Relaxed crystal structures

Cr3Se4 (C2/m), relaxed in r2SCAN:
{"group": "C2/m", "cell": {"a": 13.379, "b": 3.669, "c": 6.414, "beta": 117.13}, "sites": [["Cr", "2a", 0, 0, 0], ["Cr", "4i", 0.2615, 0, 0.2797], ["Se", "4i", 0.1243, 0, 0.4516], ["Se", "4i", 0.3657, 0, 0.022]]}

RbCr3S5 (C2/m), relaxed in r2SCAN:
{"group": "C2/m", "cell": {"a": 19.538, "b": 3.533, "c": 12.197, "beta": 123.03}, "sites": [["Rb", "4i", 0.246, 0, 0.3332], ["Cr", "2a", 0, 0, 0], ["Cr", "2c", 0, 0, 0.5], ["Cr", "4i", 0.3363, 0, 0.1112], ["Cr", "4i", 0.486, 0, 0.731], ["S", "4i", 0.0755, 0, 0.8936], ["S", "4i", 0.0912, 0, 0.4175], ["S", "4i", 0.2427, 0, 0.8836], ["S", "4i", 0.4207, 0, 0.8476], ["S", "4i", 0.425, 0, 0.3494]]}

TiCr2Po4 (C2/m), relaxed in r2SCAN:
{"group": "C2/m", "cell": {"a": 14.996, "b": 4.098, "c": 7.313, "beta": 119.64}, "sites": [["Ti", "2a", 0, 0, 0], ["Cr", "4i", 0.256, 0, 0.2355], ["Po", "4i", 0.1221, 0, 0.7925], ["Po", "4i", 0.3688, 0, 0.701]]}

CrMnSi2 (P21), relaxed in r2SCAN:
{"group": "P2_1", "cell": {"a": 4.563, "b": 4.567, "c": 4.565, "beta": 90.22}, "sites": [["Cr", "2a", 0.1392, 0, 0.1136], ["Mn", "2a", 0.3647, 0.726, 0.6123], ["Si", "2a", 0.1547, 0.2063, 0.5956], ["Si", "2a", 0.3436, 0.5167, 0.0941]]}

CrCoSi2 (P21), relaxed in r2SCAN:
{"group": "P2_1", "cell": {"a": 4.524, "b": 4.415, "c": 4.527, "beta": 90.28}, "sites": [["Cr", "2a", 0.1254, 0, 0.1004], ["Co", "2a", 0.3622, 0.724, 0.6092], ["Si", "2a", 0.1604, 0.205, 0.5855], ["Si", "2a", 0.3588, 0.5183, 0.094]]}

AgCdCr4Se8 (F-43m), relaxed in r2SCAN:
{"group": "F-43m", "cell": {"a": 10.746}, "sites": [["Ag", "4a", 0, 0, 0], ["Cd", "4c", 0.25, 0.25, 0.25], ["Cr", "16e", 0.6265, 0.6265, 0.6265], ["Se", "16e", 0.3896, 0.3896, 0.3896], ["Se", "16e", 0.8615, 0.8615, 0.8615]]}

LiMgCr4Se8 (F-43m), relaxed in r2SCAN:
{"group": "F-43m", "cell": {"a": 10.633}, "sites": [["Li", "4a", 0, 0, 0], ["Mg", "4c", 0.25, 0.25, 0.25], ["Cr", "16e", 0.6274, 0.6274, 0.6274], ["Se", "16e", 0.3874, 0.3874, 0.3874], ["Se", "16e", 0.8645, 0.8645, 0.8645]]}

CrMnSb2 (P-3m1), relaxed in r2SCAN:
{"group": "P-3m1", "cell": {"a": 4.064, "c": 6.058}, "sites": [["Cr", "1a", 0, 0, 0], ["Mn", "1b", 0, 0, 0.5], ["Sb", "2d", "1/3", "2/3", 0.2463]]}
